Relaxed structures: Imm2 Cu2GeTe3(101) on Cmcm FeAl6(001)

2 cells of Cu2GeTe3(101) on 4 of FeAl6(001), with [11-1] along [100]; the film is strained by +1.4% and +1.3% in the plane and −0.8% along its normal. The learned potential PET-MAD placed the film on the substrate, for up to three pairs of terminations. DFT then relaxed up to 6 Å on each side of the interface, with the rest of the substrate held and the rest of the film rigid, and the same atoms of each slab alone.

The interface (72 Al, 16 Cu, 12 Fe, 8 Ge and 24 Te atoms), relaxed in r2SCAN+rVV10:
132
Lattice="5.5664 4.8275 0 -8.3734 9.655 0 0 0 38.4" pbc="T T F"
Al -0.574 3.994 6.838
Al 4.303 3.994 6.838
Al -4.761 8.821 6.838
Al 0.116 8.821 6.838
Al -3.199 5.248 6.94
Al 1.678 5.248 6.94
Al -7.386 10.076 6.94
Al -2.509 10.076 6.94
Al -0.924 6.539 7.559
Al 3.952 6.539 7.559
Al -5.111 11.366 7.559
Al -0.234 11.366 7.559
Al 0.786 2.494 8.865
Al -3.401 7.321 8.865
Al 1.476 7.321 8.865
Al -2.711 12.149 8.865
Fe 0.436 4.984 9.083
Fe 5.313 4.984 9.083
Fe -3.75 9.811 9.083
Fe 1.126 9.811 9.083
Al -2.041 4.25 9.199
Al 2.835 4.25 9.199
Al -6.228 9.077 9.199
Al -1.351 9.077 9.199
Al -0.884 6.528 10.27
Al 3.993 6.528 10.27
Al -5.071 11.355 10.27
Al -0.194 11.355 10.27
Al 0.875 0.909 11.211
Al -0.266 3.935 11.203
Al -3.312 5.737 11.211
Al 1.565 5.737 11.211
Al -4.453 8.762 11.203
Al 0.424 8.762 11.203
Al -2.622 10.564 11.211
Al -3.763 13.59 11.203
Al -2.71 3.125 12.06
Al 2.167 3.125 12.06
Al -6.897 7.952 12.06
Al -2.02 7.952 12.06
Al -0.207 2.285 13.373
Fe -4.027 4.643 13.373
Fe 0.85 4.643 13.373
Al -1.543 5.356 13.373
Al 3.334 5.356 13.373
Al -4.394 7.113 13.373
Al 0.483 7.113 13.373
Fe -8.213 9.471 13.373
Fe -3.337 9.471 13.373
Al -5.73 10.183 13.373
Al -0.853 10.183 13.373
Al -3.704 11.94 13.373
Al -2.716 3.145 14.721
Al 2.144 3.124 14.687
Al -6.851 7.911 14.72
Al -2.007 7.958 14.679
Al 0.943 0.856 15.546
Al -0.313 3.985 15.525
Al 4.56 4.015 15.533
Al 1.647 5.681 15.524
Al 0.408 8.848 15.502
Al -2.523 10.51 15.537
Al -3.287 5.771 15.564
Al -4.449 8.752 15.562
Al -0.812 6.526 16.39
Al -5.009 11.335 16.385
Al 4.029 6.572 16.474
Al -0.213 11.421 16.775
Al -1.233 8.979 17.544
Al 0.811 2.567 17.647
Fe 1.206 9.796 17.611
Fe -3.665 9.875 17.632
Fe -0.207 0.278 17.718
Al 2.921 4.242 17.689
Al -1.988 4.381 17.732
Fe 0.484 4.997 17.68
Al 1.524 7.33 17.674
Al -6.129 9.134 17.735
Al -2.704 12.325 17.694
Al -3.373 7.356 17.925
Al -0.849 6.59 19.094
Al -5.012 11.357 19.083
Al 3.711 6.391 19.222
Ge -2.313 10.414 19.494
Cu 2.329 8.362 19.71
Al 0.15 10.165 19.718
Cu 4.426 3.851 19.774
Cu -4.378 8.968 19.758
Ge 0.62 4.366 19.868
Cu -3.043 5.979 19.879
Te 0.822 1.06 20.081
Te 0.202 7.944 21.238
Te -1.557 4.474 21.421
Te 2.682 4.964 21.409
Te -4.768 7.243 21.448
Te -3.656 11.497 21.482
Ge -7.155 10.647 23.558
Cu -1.579 4.102 23.975
Cu 2.666 4.949 23.996
Cu -4.367 7.337 23.99
Ge -0.194 8.239 23.956
Cu -3.045 11.432 24.063
Te -1.081 1.728 24.738
Te 0.308 5.698 24.693
Te -6.694 8.191 24.689
Te -2.608 9.013 24.721
Te -3.818 4.994 24.777
Te -5.346 12.212 24.791
Cu -1.109 1.723 27.301
Cu -3.878 4.947 27.301
Cu -2.512 8.964 27.301
Cu -5.282 12.188 27.301
Ge 0.268 5.881 27.363
Ge -6.702 8.294 27.363
Te 0.761 3.324 28.08
Te -0.642 10.565 28.08
Te -2.12 6.606 28.181
Te 2.209 7.441 28.183
Te -4.761 9.855 28.183
Te -3.523 13.847 28.181
Cu -2.043 6.628 30.748
Cu -3.447 13.87 30.748
Ge 0.738 3.439 30.808
Cu 2.13 7.432 30.751
Cu -4.84 9.846 30.751
Ge -0.666 10.68 30.808
Te -1.623 4.228 31.6
Te 2.636 5.047 31.602
Te -4.334 7.461 31.602
Te -0.189 8.222 31.576
Te -7.159 10.636 31.576
Te -3.027 11.469 31.6

The strained slab of Imm2 Cu2GeTe3(101) alone (16 Cu, 8 Ge and 24 Te atoms), relaxed in r2SCAN+rVV10:
48
Lattice="5.5664 4.8275 0 -8.3734 9.655 0 0 0 25.6" pbc="T T F"
Ge 0.749 3.254 7.05
Ge -0.655 10.495 7.05
Cu -2.062 6.441 8.123
Cu 2.154 7.247 8.114
Cu -4.816 9.661 8.114
Cu -3.466 13.682 8.121
Te -1.524 4.02 8.282
Te 2.551 4.802 8.312
Te -4.42 7.216 8.312
Te -0.195 8.094 8.331
Te -7.165 10.508 8.33
Te -2.928 11.261 8.282
Cu -1.595 4.077 10.835
Cu -2.999 11.318 10.835
Cu 2.596 4.88 10.861
Cu -4.374 7.293 10.861
Ge -0.221 8.224 10.978
Ge -7.191 10.638 10.978
Te 0.276 5.639 11.67
Te -6.695 8.053 11.67
Te -1.229 1.706 11.763
Te -3.814 4.962 11.767
Te -2.632 8.947 11.763
Te -5.218 12.203 11.767
Cu -1.133 1.686 14.295
Cu -3.903 4.91 14.294
Cu -2.536 8.928 14.295
Cu -5.306 12.152 14.294
Ge 0.243 5.844 14.357
Ge -6.726 8.258 14.357
Te 0.737 3.287 15.074
Te -0.666 10.529 15.074
Te -2.144 6.569 15.175
Te 2.184 7.404 15.177
Te -4.785 9.818 15.177
Te -3.548 13.811 15.175
Cu -2.068 6.592 17.742
Cu 2.106 7.396 17.745
Cu -4.864 9.809 17.745
Cu -3.471 13.833 17.742
Ge 0.714 3.402 17.802
Ge -0.69 10.643 17.802
Te -1.647 4.191 18.594
Te 2.611 5.011 18.596
Te -4.358 7.425 18.596
Te -0.213 8.185 18.569
Te -7.183 10.599 18.569
Te -3.051 11.433 18.594

The interface (72 Al, 16 Cu, 12 Fe, 8 Ge and 24 Te atoms), relaxed in r2SCAN+rVV10:
132
Lattice="5.5664 4.8275 0 -8.3734 9.655 0 0 0 38.4" pbc="T T F"
Al 0.75 2.541 6.88
Al -1.936 4.451 6.879
Al 2.941 4.451 6.879
Al -3.436 7.369 6.88
Al 1.44 7.369 6.88
Al -6.122 9.278 6.879
Al -1.246 9.278 6.879
Al -2.747 12.196 6.88
Fe -0.136 0.156 7.134
Fe -4.322 4.984 7.134
Fe 0.554 4.984 7.134
Fe -3.632 9.811 7.134
Al -1.549 1.79 7.989
Al -5.736 6.618 7.989
Al -0.859 6.618 7.989
Al -5.046 11.445 7.989
Al 0.926 0.887 9.124
Al -0.321 4.034 9.125
Al 4.556 4.034 9.125
Al -3.261 5.714 9.124
Al 1.616 5.714 9.124
Al -4.507 8.862 9.125
Al 0.369 8.862 9.125
Al -2.571 10.542 9.124
Al -2.72 3.136 9.899
Al 2.156 3.136 9.899
Al -6.907 7.963 9.899
Al -2.031 7.963 9.899
Al -0.215 2.293 11.26
Fe -4.029 4.644 11.294
Fe 0.848 4.644 11.294
Al -1.554 5.366 11.26
Al 3.323 5.366 11.26
Al -4.402 7.121 11.26
Al 0.474 7.121 11.26
Fe -8.215 9.472 11.294
Fe -3.339 9.472 11.294
Al -5.74 10.194 11.26
Al -0.864 10.194 11.26
Al -3.712 11.948 11.26
Al -2.71 3.125 12.564
Al 2.167 3.125 12.564
Al -6.897 7.952 12.564
Al -2.02 7.952 12.564
Al -0.321 4.025 13.439
Al -3.19 5.662 13.445
Al 1.644 5.689 13.441
Al -4.495 8.835 13.438
Al 0.413 8.793 13.44
Al -7.374 10.483 13.421
Al -2.539 10.527 13.435
Al -3.776 13.628 13.418
Al -1.463 1.706 14.224
Al -5.661 6.528 14.251
Al -4.985 11.392 14.298
Al -0.83 6.571 14.387
Al 0.918 2.551 15.481
Al 2.933 4.31 15.529
Al -3.309 7.398 15.54
Al -1.282 9.123 15.523
Fe -0.166 0.198 15.558
Fe -4.365 5.037 15.613
Al 1.562 7.377 15.588
Al -6.14 9.198 15.634
Fe -3.671 9.888 15.623
Al -2.625 12.231 15.599
Al -1.963 4.354 15.653
Fe 0.505 5.035 15.662
Al 4.062 6.544 16.826
Al -5.719 6.68 16.86
Al -4.987 11.425 16.915
Al -0.748 6.529 17.096
Al 0.908 1.012 17.709
Al -0.229 3.813 17.754
Al 4.448 4.046 17.836
Al 1.795 5.58 17.801
Al -3.287 5.927 17.812
Al -4.373 8.732 17.83
Al 0.135 9.082 17.763
Al -2.39 10.424 17.757
Al 2.618 8.183 18.245
Al -7.01 8.242 18.59
Al 2.118 3.019 18.819
Al -1.912 7.976 18.935
Cu 0.564 7.218 19.284
Cu 3.07 4.97 19.937
Cu -4.005 7.116 19.963
Cu -6.714 10.367 20.078
Ge -0.869 3.938 20.261
Ge -2.602 10.891 20.28
Te -3.431 4.653 21.008
Te -0.623 1.451 21.215
Te -6.226 7.827 21.201
Te -4.923 11.949 21.182
Te 0.905 5.62 21.329
Te -2.195 8.556 21.509
Cu -0.668 1.45 23.792
Ge -3.305 4.654 23.803
Cu 0.798 5.522 23.908
Cu -6.26 7.911 23.874
Ge -4.75 11.876 23.988
Cu -2.043 8.662 24.107
Te 1.166 3.08 24.627
Te -0.191 10.335 24.624
Te 2.65 7.045 24.74
Te -2.918 13.615 24.731
Te -1.469 6.292 24.768
Te -4.38 9.393 24.761
Cu -1.601 6.336 27.29
Cu 2.569 7.121 27.29
Cu -4.401 9.534 27.29
Cu -3.005 13.577 27.29
Ge 1.313 3.067 27.352
Ge -0.091 10.308 27.352
Te -1.148 3.918 28.069
Te -2.552 11.159 28.069
Te 3.132 4.768 28.172
Te -3.838 7.182 28.172
Te 0.29 7.842 28.17
Te -6.68 10.256 28.17
Cu 3.112 4.691 30.74
Cu -3.858 7.105 30.74
Cu 0.323 7.915 30.737
Cu -6.647 10.329 30.737
Ge -1.038 3.878 30.797
Ge -2.441 11.119 30.797
Te -0.591 1.429 31.589
Te -3.404 4.698 31.565
Te 0.823 5.529 31.591
Te -6.147 7.943 31.591
Te -1.994 8.67 31.589
Te -4.807 11.939 31.565

The interface (72 Al, 16 Cu, 12 Fe, 8 Ge and 24 Te atoms), relaxed in r2SCAN+rVV10:
132
Lattice="5.5664 4.8275 0 -8.3734 9.655 0 0 0 38.4" pbc="T T F"
Al -0.769 6.504 6.599
Al 4.108 6.504 6.599
Al -4.956 11.331 6.599
Al -0.079 11.331 6.599
Al 0.915 2.515 7.774
Al -1.933 4.271 7.782
Al 2.944 4.271 7.782
Al -3.272 7.342 7.774
Al 1.605 7.342 7.774
Al -6.119 9.099 7.782
Al -1.243 9.099 7.782
Al -2.582 12.169 7.774
Fe -0.169 0.196 7.984
Fe -4.356 5.023 7.984
Fe 0.521 5.023 7.984
Fe -3.666 9.851 7.984
Al -1.476 1.702 9.218
Al -5.663 6.529 9.218
Al -0.787 6.529 9.218
Al -4.973 11.357 9.218
Al 0.969 0.858 10.031
Al -0.295 3.987 10.032
Al 4.581 3.987 10.032
Al -3.217 5.686 10.031
Al 1.659 5.686 10.031
Al -4.482 8.814 10.032
Al 0.395 8.814 10.032
Al -2.528 10.513 10.031
Al -2.723 3.139 10.878
Al 2.154 3.139 10.878
Al -6.909 7.967 10.878
Al -2.033 7.967 10.878
Al -0.207 2.285 12.195
Fe -4.027 4.643 12.195
Fe 0.85 4.643 12.195
Al -1.543 5.356 12.195
Al 3.334 5.356 12.195
Al -4.394 7.113 12.195
Al 0.483 7.113 12.195
Fe -8.213 9.471 12.195
Fe -3.337 9.471 12.195
Al -5.73 10.183 12.195
Al -0.853 10.183 12.195
Al -3.704 11.94 12.195
Al -2.71 3.125 13.508
Al 2.167 3.125 13.508
Al -6.897 7.952 13.508
Al -2.02 7.952 13.508
Al -0.284 3.966 14.327
Al 1.62 5.716 14.331
Al 0.966 0.849 14.355
Al -3.265 5.717 14.368
Al -4.466 8.773 14.398
Al 0.415 8.789 14.373
Al -2.558 10.522 14.371
Al -3.765 13.596 14.356
Al -0.838 6.528 15.248
Al 4.08 6.506 15.205
Al -5.018 11.351 15.311
Al -0.148 11.358 15.316
Al -1.964 4.261 16.417
Al 2.87 4.299 16.381
Fe 0.508 4.975 16.414
Al 0.845 2.54 16.528
Fe 5.397 4.988 16.502
Al -6.15 9.089 16.517
Al -1.274 9.081 16.473
Al 1.539 7.306 16.595
Fe -3.668 9.829 16.561
Fe 1.185 9.808 16.551
Al -2.647 12.173 16.57
Al -3.354 7.317 16.656
Al -0.806 6.449 17.896
Al 3.942 6.593 17.879
Al -5.008 11.389 18.019
Al -0.128 11.389 18.001
Al 4.378 4.053 18.546
Al 0.927 0.868 18.621
Al -0.398 3.89 18.631
Al 1.712 5.384 18.642
Al -3.031 5.191 18.688
Al 0.33 8.675 18.719
Al -2.421 10.29 18.66
Al -4.619 8.816 18.811
Ge -2.195 7.852 19.808
Cu -5.637 10.548 20.353
Cu -1.148 11.506 20.399
Cu 0.558 4.561 20.718
Ge 4.521 5.364 20.744
Cu 1.804 8.695 20.684
Te -3.501 12.246 21.373
Te -4.962 8.297 21.523
Te -1.805 5.259 21.593
Te -0.557 9.249 21.637
Te 0.899 2.101 21.703
Te 2.194 6.249 21.715
Cu -4.739 8.345 24.127
Ge -3.32 12.436 24.128
Cu 0.939 1.903 24.239
Ge -1.894 5.236 24.232
Cu 2.283 5.937 24.244
Cu -0.489 9.14 24.19
Te -2.84 9.901 24.913
Te -1.396 2.682 24.977
Te 2.697 3.553 25.04
Te -4.304 5.986 25.015
Te -6.958 9.192 25.031
Te 0.039 6.819 25.065
Ge -1.44 2.849 27.642
Cu 2.75 3.519 27.58
Cu -4.22 5.933 27.58
Cu -0.02 6.744 27.58
Cu -6.99 9.157 27.58
Ge -2.844 10.091 27.642
Te 4.62 5.12 28.359
Te -2.35 7.534 28.359
Te 0.501 4.41 28.463
Te 1.739 8.402 28.46
Te -5.231 10.816 28.46
Te -0.903 11.651 28.463
Cu 0.422 4.401 31.03
Cu 1.815 8.425 31.028
Cu -5.155 10.839 31.028
Cu -0.981 11.642 31.03
Ge 4.596 5.235 31.088
Ge -2.373 7.649 31.088
Te 0.928 2.016 31.882
Te -1.897 5.191 31.855
Te 2.235 6.024 31.879
Te -4.734 8.438 31.879
Te -0.476 9.258 31.882
Te -3.3 12.432 31.855
